Relaxed structures from a DFT study of the reaction O-H* + SiMe3Cl + pyridine → O-SiMe3* + pyridine·HCl (first ligand exchange) on α-cristobalite SiO2(101) with 4.9 single silanols per nm²

They can include metastable forms and reference structures, such as a clean host or a free molecule. Learned potentials proposed many of the starting structures, and made any amorphous part.

A slab (C8ClH30NO64Si33), relaxed in r2SCAN+rVV10 with the first 40 atoms held:
137
Lattice="12.8567 0 0 -2.0524 12.6918 0 0 0 27.5" pbc="T T F"
H 7.08 2.814 6
H 3.353 5.987 6
H -0.375 9.16 6
H 8.755 12.333 6
H 1.73 0.184 6.474
H 10.859 3.357 6.474
H 7.132 6.53 6.474
H 3.405 9.703 6.474
O 5.86 1.102 7.332
O 2.133 4.275 7.332
O 11.262 7.448 7.332
O 7.535 10.621 7.332
Si 6.589 2.542 7.355
Si 2.862 5.715 7.355
Si -0.866 8.888 7.355
Si 8.264 12.061 7.355
Si 2.254 0.295 7.843
O 9.267 0.518 7.773
Si 11.383 3.467 7.843
O 5.539 3.691 7.773
Si 7.656 6.64 7.843
O 1.812 6.864 7.773
Si 3.929 9.813 7.843
O 10.941 10.037 7.773
O 0 2.816 7.898
O 9.129 5.989 7.898
O 5.402 9.162 7.898
O 1.675 12.335 7.898
Si 5.232 0.017 8.345
O 2.383 1.84 8.29
Si 1.505 3.19 8.345
O 11.512 5.013 8.29
Si 10.634 6.363 8.345
O 7.785 8.186 8.29
Si 6.907 9.536 8.345
O 4.058 11.358 8.29
O 7.806 2.577 8.414
O 4.078 5.75 8.414
O 0.351 8.923 8.414
O 9.481 12.096 8.414
Si 1.65 8.064 8.85
Si 9.106 1.719 8.855
O 10.406 2.677 8.864
Si 5.379 4.893 8.855
O 6.681 5.849 8.863
O 2.952 9.021 8.864
Si 10.781 11.238 8.852
O -0.775 12.194 8.864
O 5.223 0.658 9.827
O 1.513 3.85 9.811
O 10.647 7.003 9.825
O 6.941 10.18 9.821
O 1.455 7.471 10.339
O 10.593 10.657 10.349
O 8.929 1.15 10.36
O 5.201 4.336 10.363
O 0.037 2.209 11.233
Si 0.829 3.624 11.248
O 5.433 8.554 11.224
Si 6.24 9.958 11.249
Si 4.555 0.47 11.285
O 9.163 5.374 11.258
Si 9.965 6.782 11.264
O 1.703 11.751 11.302
O 3.573 1.705 11.614
O -0.194 4.837 11.563
O 8.958 8.003 11.586
O 5.24 11.187 11.551
Si 9.381 1.374 11.901
Si 5.642 4.571 11.905
Si 1.915 7.712 11.873
Si 11.052 10.898 11.884
O 3.387 7.113 12.144
O 10.855 0.788 12.188
O 7.107 3.96 12.203
O 2.03 9.285 12.199
O -0.346 10.279 12.171
O -1.687 12.469 12.224
O 9.476 2.944 12.265
O 5.772 6.144 12.26
O 5.742 0.471 12.388
Si 12.412 1.164 12.383
O 1.984 3.667 12.369
Si 8.662 4.329 12.399
O 11.117 6.803 12.402
Si 4.927 7.514 12.367
O 7.383 9.964 12.397
Si 1.205 10.66 12.398
Si -0.41 5.939 12.732
Si 8.72 9.119 12.736
Si 5 12.279 12.726
O 8.324 0.587 12.844
Si 3.298 2.81 12.784
O 0.86 6.935 12.824
O 9.976 10.134 12.83
O 4.581 3.812 12.856
O -0.167 1.835 13.84
O 5.15 8.225 13.822
O 8.923 5 13.865
O 1.428 11.233 13.898
O -0.754 5.193 14.141
O 4.668 11.502 14.117
H 0.749 1.783 14.159
O 2.929 2.139 14.19
H 9.845 4.984 14.162
H 6.048 8.174 14.176
O 8.411 8.391 14.163
H 4.924 10.573 14.182
H 2.336 11.426 14.168
H -0.338 4.339 14.303
H 8.756 7.499 14.289
H -1.324 8.646 14.513
H 6.128 2.543 14.719
H 3.665 1.722 14.768
H 0.361 8.975 14.922
H 10.577 11.678 15.065
H -0.54 11.997 15.14
C -0.616 8.732 15.342
C 6.078 1.76 15.471
N 4.886 1.181 15.639
C -1.413 11.708 15.73
H -0.541 7.76 15.834
H 8.144 1.883 16.024
C 7.196 1.391 16.201
C 4.766 0.206 16.543
Si -1.168 10.049 16.528
H -1.597 12.478 16.484
H 1.731 12.448 16.645
H 9.345 9.361 16.764
C 7.069 0.378 17.142
C 3.78 12.464 17.316
C 10.169 9.526 17.464
H 7.923 0.06 17.727
Cl 0.371 10.272 17.937
H 10.342 8.597 18.011
H 3.633 11.667 18.033
H 9.862 10.289 18.181

A slab (C8ClH30NO64Si33), relaxed in r2SCAN+rVV10 with the first 40 atoms held:
137
Lattice="12.8567 0 0 -2.0524 12.6918 0 0 0 27.5" pbc="T T F"
H 7.08 2.814 6
H 3.353 5.987 6
H -0.375 9.16 6
H 8.755 12.333 6
H 1.73 0.184 6.474
H 10.859 3.357 6.474
H 7.132 6.53 6.474
H 3.405 9.703 6.474
O 5.86 1.102 7.332
O 2.133 4.275 7.332
O 11.262 7.448 7.332
O 7.535 10.621 7.332
Si 6.589 2.542 7.355
Si 2.862 5.715 7.355
Si -0.866 8.888 7.355
Si 8.264 12.061 7.355
Si 2.254 0.295 7.843
O 9.267 0.518 7.773
Si 11.383 3.467 7.843
O 5.539 3.691 7.773
Si 7.656 6.64 7.843
O 1.812 6.864 7.773
Si 3.929 9.813 7.843
O 10.941 10.037 7.773
O 0 2.816 7.898
O 9.129 5.989 7.898
O 5.402 9.162 7.898
O 1.675 12.335 7.898
Si 5.232 0.017 8.345
O 2.383 1.84 8.29
Si 1.505 3.19 8.345
O 11.512 5.013 8.29
Si 10.634 6.363 8.345
O 7.785 8.186 8.29
Si 6.907 9.536 8.345
O 4.058 11.358 8.29
O 7.806 2.577 8.414
O 4.078 5.75 8.414
O 0.351 8.923 8.414
O 9.481 12.096 8.414
Si 10.778 11.239 8.847
Si 9.107 1.72 8.851
O 10.407 2.677 8.863
Si 5.378 4.891 8.854
O 6.68 5.848 8.863
Si 1.649 8.066 8.855
O 2.954 9.018 8.865
O -0.773 12.191 8.865
O 5.275 0.645 9.826
O 1.532 3.826 9.827
O 10.656 7.004 9.824
O 6.914 10.163 9.833
O 10.554 10.67 10.341
O 8.928 1.148 10.351
O 5.2 4.313 10.353
O 1.433 7.517 10.359
O 0.064 2.154 11.223
O 9.176 5.352 11.234
O 1.735 11.697 11.248
Si 4.593 0.415 11.264
Si 0.863 3.564 11.267
Si 9.98 6.759 11.261
O 5.463 8.532 11.296
Si 6.254 9.945 11.289
O 3.584 1.638 11.558
O -0.154 4.774 11.604
O 8.971 7.969 11.604
O 5.257 11.17 11.618
Si 9.402 1.37 11.883
Si 5.651 4.531 11.894
Si 1.911 7.702 11.896
Si 11.058 10.868 11.864
O 10.867 0.75 12.148
O 3.38 7.075 12.098
O -0.332 10.231 12.054
O 9.521 2.94 12.248
O 7.126 3.927 12.173
O 5.758 6.097 12.264
O 2.024 9.26 12.319
O -1.661 12.43 12.259
O 5.738 0.413 12.407
Si 12.418 1.12 12.371
O 2.006 3.549 12.408
Si 8.677 4.309 12.375
O 11.136 6.755 12.393
Si 4.913 7.469 12.397
O 7.428 9.949 12.405
Si 1.199 10.645 12.364
Si -0.395 5.896 12.747
O 8.341 0.621 12.839
Si 3.347 2.707 12.765
O 4.607 3.734 12.84
O 0.869 6.898 12.838
Si 8.75 9.09 12.754
O 10.016 10.096 12.833
Si 5.038 12.288 12.779
O -0.203 1.809 13.831
O 8.917 4.984 13.844
O 1.431 11.287 13.843
O 5.024 8.095 13.887
H 1.267 12.233 13.954
O 3.082 1.92 14.143
H 9.838 4.987 14.145
H 0.69 1.725 14.195
O -0.752 5.167 14.162
H 5.894 8.353 14.21
O 8.486 8.375 14.192
O 4.92 11.618 14.244
H -0.376 4.291 14.308
H 8.686 7.434 14.26
H 4.143 11.077 14.417
H -1.297 8.609 14.54
H 6.246 2.79 14.637
H 3.883 1.75 14.791
H 0.377 9.056 14.895
H 10.352 11.523 15.097
H -0.803 11.999 15.094
C -0.569 8.75 15.343
C 6.264 2.036 15.417
N 5.106 1.415 15.662
C -1.619 11.644 15.726
H -0.413 7.789 15.837
H 8.344 2.258 15.865
C 7.428 1.734 16.104
Si -1.176 10.032 16.54
H -1.834 12.412 16.473
C 5.067 0.463 16.599
H 2.058 12.668 16.758
H 9.421 9.166 16.91
C 7.387 0.749 17.08
C 6.186 0.101 17.333
H 8.281 0.482 17.63
C 10.267 9.397 17.563
Cl 0.409 10.447 17.849
H 10.542 8.487 18.099
H 4.057 12.012 18.078
H 9.941 10.137 18.297

A slab (C8ClH30NO64Si33), relaxed in r2SCAN+rVV10 with the first 40 atoms held:
137
Lattice="12.8567 0 0 -2.0524 12.6918 0 0 0 27.5" pbc="T T F"
H 7.08 2.814 6
H 3.353 5.987 6
H -0.375 9.16 6
H 8.755 12.333 6
H 1.73 0.184 6.474
H 10.859 3.357 6.474
H 7.132 6.53 6.474
H 3.405 9.703 6.474
O 5.86 1.102 7.332
O 2.133 4.275 7.332
O 11.262 7.448 7.332
O 7.535 10.621 7.332
Si 6.589 2.542 7.355
Si 2.862 5.715 7.355
Si -0.866 8.888 7.355
Si 8.264 12.061 7.355
Si 2.254 0.295 7.843
O 9.267 0.518 7.773
Si 11.383 3.467 7.843
O 5.539 3.691 7.773
Si 7.656 6.64 7.843
O 1.812 6.864 7.773
Si 3.929 9.813 7.843
O 10.941 10.037 7.773
O 0 2.816 7.898
O 9.129 5.989 7.898
O 5.402 9.162 7.898
O 1.675 12.335 7.898
Si 5.232 0.017 8.345
O 2.383 1.84 8.29
Si 1.505 3.19 8.345
O 11.512 5.013 8.29
Si 10.634 6.363 8.345
O 7.785 8.186 8.29
Si 6.907 9.536 8.345
O 4.058 11.358 8.29
O 7.806 2.577 8.414
O 4.078 5.75 8.414
O 0.351 8.923 8.414
O 9.481 12.096 8.414
Si 9.107 1.721 8.85
Si 10.777 11.239 8.85
O 10.408 2.677 8.862
Si 5.377 4.89 8.854
O 6.679 5.847 8.864
Si 1.649 8.067 8.855
O 2.955 9.017 8.865
O -0.774 12.19 8.865
O 5.27 0.634 9.832
O 1.538 3.828 9.825
O 10.672 7.006 9.821
O 6.906 10.162 9.834
O 5.183 4.307 10.349
O 10.549 10.672 10.344
O 8.927 1.158 10.351
O 1.441 7.519 10.363
O 0.103 2.137 11.225
O 9.191 5.337 11.203
O 1.753 11.651 11.238
Si 4.604 0.369 11.274
Si 0.88 3.558 11.268
Si 9.99 6.744 11.252
O 5.467 8.513 11.289
Si 6.254 9.931 11.291
O 3.581 1.582 11.586
O -0.148 4.756 11.611
O 8.975 7.951 11.588
O 5.256 11.146 11.646
Si 9.408 1.378 11.881
Si 5.654 4.507 11.886
Si 1.911 7.696 11.902
Si 11.057 10.855 11.869
O -0.333 10.219 12.042
O 10.876 0.756 12.124
O 7.136 3.914 12.124
O 3.381 7.073 12.122
O 9.534 2.945 12.259
O 5.755 6.073 12.263
O -1.669 12.414 12.279
O 5.748 0.389 12.414
Si 12.425 1.113 12.369
O 2.037 3.566 12.398
Si 8.678 4.309 12.354
O 11.142 6.737 12.389
Si 4.924 7.451 12.392
O 2.019 9.245 12.357
O 7.433 9.929 12.4
Si 1.191 10.641 12.383
Si 3.356 2.69 12.745
Si 8.751 9.065 12.742
O 8.352 0.621 12.829
O 4.618 3.701 12.834
Si -0.392 5.878 12.753
O 0.872 6.884 12.845
O 10.017 10.069 12.832
Si 5.057 12.282 12.795
O -0.212 1.82 13.824
O 8.893 5.03 13.806
O 1.351 11.388 13.807
O 5.064 8.078 13.884
H 3.32 1.009 14.208
H 0.673 1.726 14.202
O 3.036 1.932 14.151
H 9.792 4.981 14.16
O -0.73 5.146 14.17
H 8.657 7.379 14.211
H 5.948 8.309 14.193
O 8.471 8.325 14.167
H -0.428 4.234 14.268
O 4.97 11.647 14.276
H 1.87 10.923 14.542
H 4.26 11.024 14.475
H 11.266 8.457 14.57
H 0.055 9 14.88
H 2.446 8.311 14.963
H 10.329 11.579 15.064
H -0.79 11.857 15.236
C -0.859 8.643 15.359
C 2.767 8.859 15.841
N 2.73 10.193 15.752
C -1.699 11.582 15.776
H -0.636 7.695 15.854
H -1.903 12.345 16.53
H 8.989 9.215 16.609
Si -1.515 9.905 16.554
H 3.074 11.991 16.696
C 3.12 10.914 16.811
H 3.213 7.116 16.998
C 3.197 8.197 16.978
C 9.769 9.34 17.364
H 9.91 8.384 17.872
C 3.567 10.335 17.985
C 3.606 8.95 18.069
Cl -0.084 10.095 18.073
H 9.424 10.068 18.101
H 3.871 10.96 18.814
H 3.949 8.464 18.975

A slab (C8ClH30NO64Si33), relaxed in r2SCAN+rVV10 with the first 40 atoms held:
137
Lattice="12.8567 0 0 -2.0524 12.6918 0 0 0 27.5" pbc="T T F"
H 7.08 2.814 6
H 3.353 5.987 6
H -0.375 9.16 6
H 8.755 12.333 6
H 1.73 0.184 6.474
H 10.859 3.357 6.474
H 7.132 6.53 6.474
H 3.405 9.703 6.474
O 5.86 1.102 7.332
O 2.133 4.275 7.332
O 11.262 7.448 7.332
O 7.535 10.621 7.332
Si 6.589 2.542 7.355
Si 2.862 5.715 7.355
Si -0.866 8.888 7.355
Si 8.264 12.061 7.355
Si 2.254 0.294 7.843
O 9.266 0.518 7.774
Si 11.383 3.467 7.843
O 5.539 3.691 7.774
Si 7.656 6.64 7.843
O 1.812 6.864 7.774
Si 3.929 9.813 7.843
O 10.942 10.037 7.774
O 0 2.816 7.898
O 9.129 5.989 7.898
O 5.402 9.162 7.898
O 1.675 12.335 7.898
Si 5.232 0.017 8.345
O 2.383 1.84 8.29
Si 1.505 3.19 8.345
O 11.512 5.013 8.29
Si 10.634 6.363 8.345
O 7.785 8.186 8.29
Si 6.907 9.536 8.345
O 4.058 11.358 8.29
O 7.806 2.577 8.414
O 4.078 5.75 8.414
O 0.351 8.923 8.414
O 9.48 12.096 8.414
Si 10.776 11.24 8.844
Si 9.106 1.719 8.85
O 10.407 2.676 8.864
Si 5.376 4.893 8.858
O 6.681 5.846 8.864
Si 1.648 8.066 8.858
O 2.956 9.015 8.864
O -0.773 12.189 8.865
O 5.295 0.639 9.832
O 1.555 3.83 9.822
O 10.637 6.987 9.836
O 6.944 10.151 9.832
O 8.925 1.133 10.345
O 10.528 10.673 10.332
O 5.176 4.344 10.366
O 1.424 7.532 10.368
O 0.083 2.143 11.191
O 1.809 11.633 11.219
Si 4.641 0.357 11.275
Si 0.878 3.554 11.253
O 9.176 5.351 11.285
Si 9.986 6.754 11.293
O 5.488 8.493 11.28
Si 6.288 9.902 11.278
O 3.609 1.559 11.594
O -0.136 4.761 11.59
O 5.264 11.113 11.587
O 8.998 7.976 11.656
Si 11.078 10.868 11.837
Si 9.411 1.354 11.873
Si 5.637 4.518 11.911
Si 1.908 7.702 11.906
O -0.319 10.205 11.961
O 10.885 0.743 12.118
O 7.111 3.899 12.133
O 3.384 7.076 12.075
O 9.509 2.92 12.239
O -1.633 12.43 12.236
Si 12.434 1.111 12.339
O 5.783 0.355 12.424
O 2.022 3.523 12.396
Si 8.654 4.283 12.392
O 5.73 6.069 12.355
O 11.163 6.731 12.404
Si 4.917 7.462 12.4
O 2.018 9.249 12.372
O 7.443 9.924 12.407
Si 1.192 10.647 12.351
Si 3.352 2.666 12.745
O 8.37 0.57 12.829
O 4.593 3.699 12.841
Si -0.375 5.866 12.751
Si 8.792 9.116 12.794
O 10.056 10.121 12.84
Si 5.085 12.216 12.757
O 0.884 6.877 12.855
O 1.271 11.456 13.749
O -0.193 1.818 13.796
O 8.824 4.896 13.887
O 5.144 8.1 13.88
H 4.988 9.045 14.005
H 0.714 1.781 14.13
O 4.957 11.385 14.146
H 3.261 0.951 14.162
O 3.047 1.898 14.151
H -0.484 4.144 14.166
O -0.685 5.089 14.152
H 9.726 5.085 14.172
O 8.675 8.488 14.284
H 6.496 2.078 14.433
H 7.874 7.99 14.473
H 1.006 10.872 14.54
H -1.434 9.864 15.025
H 5.334 11.772 14.951
C 6.445 2.576 15.403
H 5.577 3.24 15.375
H 7.341 3.191 15.511
C -0.702 9.191 15.457
N 0.562 9.626 15.491
H 2.849 12.371 15.614
H 10.745 7.635 15.851
C -1.076 7.941 15.923
C 1.503 8.817 15.987
H 2.518 9.201 15.971
C -0.097 7.111 16.451
C 1.218 7.556 16.484
C 4.841 0.203 16.571
H 3.9 0.76 16.592
Cl 8.009 0.171 16.796
Si 6.268 1.369 16.794
H -0.352 6.122 16.81
H 2.014 6.933 16.872
H 2.759 12.149 17.368
C 6.229 2.209 18.451
H 5.344 2.845 18.526
H 7.109 2.839 18.594
H 6.194 1.483 19.265

A slab (H16O64Si32), relaxed in r2SCAN+rVV10 with the first 40 atoms held:
112
Lattice="12.8567 0 0 -2.0524 12.6918 0 0 0 27.5" pbc="T T F"
H 7.08 2.814 6
H 3.353 5.987 6
H -0.375 9.16 6
H 8.755 12.333 6
H 1.73 0.184 6.474
H 10.859 3.357 6.474
H 7.132 6.53 6.474
H 3.405 9.703 6.474
O 5.86 1.102 7.332
O 2.133 4.275 7.332
O 11.262 7.448 7.332
O 7.535 10.621 7.332
Si 6.589 2.542 7.355
Si 2.862 5.715 7.355
Si -0.866 8.888 7.355
Si 8.264 12.061 7.355
Si 2.254 0.294 7.843
O 9.266 0.518 7.774
Si 11.383 3.467 7.843
O 5.539 3.691 7.774
Si 7.656 6.64 7.843
O 1.812 6.864 7.774
Si 3.929 9.813 7.843
O 10.942 10.037 7.774
O 0 2.816 7.898
O 9.129 5.989 7.898
O 5.402 9.162 7.898
O 1.675 12.335 7.898
Si 5.232 0.017 8.345
O 2.383 1.84 8.29
Si 1.505 3.19 8.345
O 11.512 5.013 8.29
Si 10.634 6.363 8.345
O 7.785 8.186 8.29
Si 6.907 9.536 8.345
O 4.058 11.358 8.29
O 7.806 2.577 8.414
O 4.078 5.75 8.414
O 0.351 8.923 8.414
O 9.48 12.096 8.414
Si 10.777 11.239 8.846
Si 9.108 1.72 8.85
O 10.408 2.676 8.863
Si 5.377 4.893 8.857
O 6.68 5.847 8.864
Si 1.647 8.065 8.852
O 2.953 9.018 8.866
O -0.772 12.189 8.865
O 5.272 0.622 9.842
O 1.548 3.841 9.818
O 10.643 7.005 9.825
O 6.937 10.159 9.832
O 8.939 1.136 10.347
O 10.548 10.664 10.334
O 5.18 4.331 10.36
O 1.42 7.509 10.352
O 0.141 2.128 11.207
Si 4.642 0.367 11.302
Si 0.894 3.561 11.26
O 9.214 5.348 11.266
Si 10.002 6.761 11.285
O 5.486 8.507 11.28
Si 6.297 9.909 11.287
O 1.798 11.645 11.297
O 3.624 1.573 11.638
O -0.147 4.739 11.614
O 5.28 11.123 11.619
O 8.995 7.967 11.652
Si 11.087 10.85 11.846
Si 9.452 1.363 11.866
Si 5.677 4.514 11.894
Si 1.933 7.653 11.879
O 3.411 7.031 12.019
O -0.31 10.175 11.984
O 10.922 0.744 12.105
O 7.149 3.889 12.089
O 9.553 2.927 12.234
O -1.602 12.409 12.236
Si 12.475 1.097 12.348
O 5.78 6.071 12.314
O 2.049 9.205 12.344
O 5.803 0.369 12.431
O 2.059 3.574 12.382
Si 8.686 4.286 12.376
O 11.19 6.757 12.382
Si 4.933 7.442 12.375
O 7.455 9.923 12.41
Si 1.205 10.582 12.359
O 8.413 0.583 12.832
Si 3.374 2.715 12.76
O 4.644 3.709 12.847
Si -0.373 5.868 12.755
O 0.915 6.846 12.841
Si 8.799 9.099 12.801
O 10.058 10.111 12.84
Si 5.112 12.252 12.766
O -0.16 1.785 13.811
O 1.325 11.322 13.81
O 8.821 4.913 13.864
O 5.121 8.047 13.87
H 4.923 8.978 14.024
H 0.749 1.767 14.143
O 3.01 2.004 14.181
H 9.711 5.083 14.197
O -0.719 5.157 14.175
O 4.97 11.491 14.201
H 3.41 1.143 14.347
H -0.418 4.251 14.302
O 8.68 8.471 14.283
H 7.976 7.835 14.442
H 1.229 10.778 14.594
H 5.591 11.744 14.886

A slab (H16O64Si32), relaxed in r2SCAN+rVV10 with the first 40 atoms held:
112
Lattice="12.8567 0 0 -2.0524 12.6918 0 0 0 27.5" pbc="T T F"
H 7.08 2.814 6
H 3.353 5.987 6
H -0.375 9.16 6
H 8.755 12.333 6
H 1.73 0.184 6.474
H 10.859 3.357 6.474
H 7.132 6.53 6.474
H 3.405 9.703 6.474
O 5.86 1.102 7.332
O 2.133 4.275 7.332
O 11.262 7.448 7.332
O 7.535 10.621 7.332
Si 6.589 2.542 7.355
Si 2.862 5.715 7.355
Si -0.866 8.888 7.355
Si 8.264 12.061 7.355
Si 2.254 0.294 7.843
O 9.266 0.518 7.774
Si 11.383 3.467 7.843
O 5.539 3.691 7.774
Si 7.656 6.64 7.843
O 1.812 6.864 7.774
Si 3.929 9.813 7.843
O 10.942 10.037 7.774
O 0 2.816 7.898
O 9.129 5.989 7.898
O 5.402 9.162 7.898
O 1.675 12.335 7.898
Si 5.232 0.017 8.345
O 2.383 1.84 8.29
Si 1.505 3.19 8.345
O 11.512 5.013 8.29
Si 10.634 6.363 8.345
O 7.785 8.186 8.29
Si 6.907 9.536 8.345
O 4.058 11.358 8.29
O 7.806 2.577 8.414
O 4.078 5.75 8.414
O 0.351 8.923 8.414
O 9.48 12.096 8.414
Si 10.777 11.239 8.846
Si 9.108 1.72 8.85
O 10.408 2.676 8.864
Si 5.377 4.893 8.857
O 6.68 5.847 8.864
Si 1.647 8.066 8.852
O 2.953 9.017 8.866
O -0.773 12.19 8.865
O 5.271 0.622 9.842
O 1.546 3.839 9.82
O 10.644 7.006 9.824
O 6.938 10.156 9.833
O 8.936 1.137 10.347
O 10.55 10.665 10.335
O 5.182 4.334 10.361
O 1.418 7.51 10.352
O 0.133 2.13 11.208
Si 4.637 0.366 11.299
Si 0.89 3.56 11.261
O 9.212 5.347 11.262
Si 9.999 6.761 11.281
O 5.484 8.506 11.281
Si 6.296 9.908 11.287
O 1.789 11.646 11.289
O 3.619 1.572 11.635
O -0.149 4.74 11.615
O 8.991 7.966 11.644
O 5.279 11.122 11.618
Si 11.084 10.851 11.849
Si 9.446 1.364 11.868
Si 5.673 4.517 11.897
Si 1.93 7.655 11.879
O 3.407 7.031 12.019
O -0.312 10.18 11.992
O 10.915 0.743 12.108
O 7.146 3.896 12.099
O 9.547 2.928 12.237
O -1.608 12.411 12.24
O 5.774 6.073 12.321
O 2.047 9.206 12.344
O 5.797 0.366 12.428
Si 12.468 1.098 12.351
O 2.054 3.571 12.384
Si 8.685 4.289 12.377
O 11.186 6.759 12.379
Si 4.927 7.445 12.378
O 7.451 9.917 12.416
Si 1.205 10.585 12.36
O 8.406 0.584 12.833
Si 3.371 2.712 12.759
O 4.639 3.709 12.846
Si -0.377 5.871 12.754
O 0.911 6.847 12.842
Si 8.797 9.094 12.799
O 10.051 10.112 12.838
Si 5.106 12.251 12.765
O -0.168 1.787 13.812
O 1.336 11.326 13.809
O 8.832 4.922 13.862
O 5.108 8.054 13.872
H 4.949 8.993 14.017
H 0.738 1.759 14.15
O 3.015 1.997 14.181
H 9.725 5.078 14.192
O -0.729 5.161 14.174
O 4.96 11.486 14.198
H 3.405 1.131 14.336
H -0.423 4.256 14.303
O 8.689 8.451 14.276
H 8.038 7.757 14.414
H 1.375 10.768 14.589
H 5.568 11.748 14.892

A slab (C3H24O64Si33), relaxed in r2SCAN+rVV10 with the first 40 atoms held:
124
Lattice="12.8567 0 0 -2.0524 12.6918 0 0 0 27.5" pbc="T T F"
H 7.08 2.814 6
H 3.353 5.987 6
H -0.375 9.16 6
H 8.755 12.333 6
H 1.73 0.184 6.474
H 10.859 3.357 6.474
H 7.132 6.53 6.474
H 3.405 9.703 6.474
O 5.86 1.102 7.332
O 2.133 4.275 7.332
O 11.262 7.448 7.332
O 7.535 10.621 7.332
Si 6.589 2.542 7.355
Si 2.862 5.715 7.355
Si -0.866 8.888 7.355
Si 8.264 12.061 7.355
Si 2.254 0.295 7.843
O 9.267 0.518 7.773
Si 11.383 3.467 7.843
O 5.539 3.691 7.773
Si 7.656 6.64 7.843
O 1.812 6.864 7.773
Si 3.929 9.813 7.843
O 10.941 10.037 7.773
O 0 2.816 7.898
O 9.129 5.989 7.898
O 5.402 9.162 7.898
O 1.675 12.335 7.898
Si 5.232 0.017 8.345
O 2.383 1.84 8.29
Si 1.505 3.19 8.345
O 11.512 5.013 8.29
Si 10.634 6.363 8.345
O 7.785 8.186 8.29
Si 6.907 9.536 8.345
O 4.058 11.358 8.29
O 7.806 2.577 8.414
O 4.078 5.75 8.414
O 0.351 8.923 8.414
O 9.481 12.096 8.414
Si 10.774 11.238 8.847
Si 9.108 1.721 8.852
O 10.409 2.678 8.863
Si 5.378 4.893 8.855
O 6.681 5.847 8.863
Si 1.649 8.066 8.855
O 2.953 9.019 8.864
O -0.773 12.187 8.867
O 5.255 0.614 9.845
O 1.532 3.829 9.824
O 10.671 7.009 9.82
O 6.927 10.174 9.825
O 10.517 10.668 10.335
O 8.94 1.157 10.355
O 5.191 4.332 10.36
O 1.449 7.506 10.359
O 0.135 2.114 11.235
O 9.21 5.33 11.206
O 5.469 8.514 11.24
Si 4.618 0.381 11.307
Si 0.877 3.554 11.266
Si 9.994 6.745 11.254
Si 6.263 9.929 11.27
O 1.757 11.671 11.327
O 3.613 1.609 11.623
O -0.172 4.733 11.611
O 8.969 7.943 11.592
O 5.256 11.14 11.617
Si 9.419 1.372 11.889
Si 5.67 4.541 11.895
Si 1.918 7.685 11.899
Si 11.039 10.829 11.854
O -0.351 10.174 11.977
O 10.892 0.762 12.14
O 7.145 3.934 12.131
O 3.398 7.088 12.12
O 9.532 2.938 12.27
O 5.778 6.105 12.285
O 2.006 9.235 12.347
O -1.666 12.382 12.281
O 5.777 0.398 12.434
Si 12.448 1.093 12.38
O 2.041 3.597 12.387
Si 8.692 4.311 12.363
O 11.152 6.748 12.385
Si 4.937 7.481 12.376
O 7.428 9.926 12.391
Si 1.151 10.609 12.39
Si -0.396 5.869 12.745
Si 8.739 9.054 12.749
O 8.363 0.603 12.831
Si 3.366 2.742 12.752
O 4.627 3.748 12.846
O 0.885 6.853 12.831
O 10.014 10.048 12.835
Si 5.074 12.255 12.786
O -0.164 1.783 13.838
O 8.915 5.031 13.812
O 5.112 8.184 13.838
O 1.207 11.274 13.857
H 0.754 1.779 14.149
O 3.01 2.027 14.174
H 9.813 4.976 14.166
O -0.749 5.16 14.169
H 6.01 8.202 14.195
O 8.413 8.316 14.162
O 4.952 11.553 14.236
H 3.404 1.163 14.333
H -0.4 4.274 14.319
H 8.696 7.398 14.253
H 4.779 10.606 14.26
H 0.142 8.457 14.738
H -1.242 9.551 14.855
C -0.288 9.281 15.313
Si 0.882 10.725 15.407
H 2.942 9.386 15.64
H -0.814 12.48 15.795
C 2.493 10.224 16.181
H 3.207 11.05 16.181
H -0.497 8.904 16.317
C 0.094 12.15 16.307
H 2.813 0.318 16.409
H 2.344 9.905 17.216
H -0.194 11.846 17.316
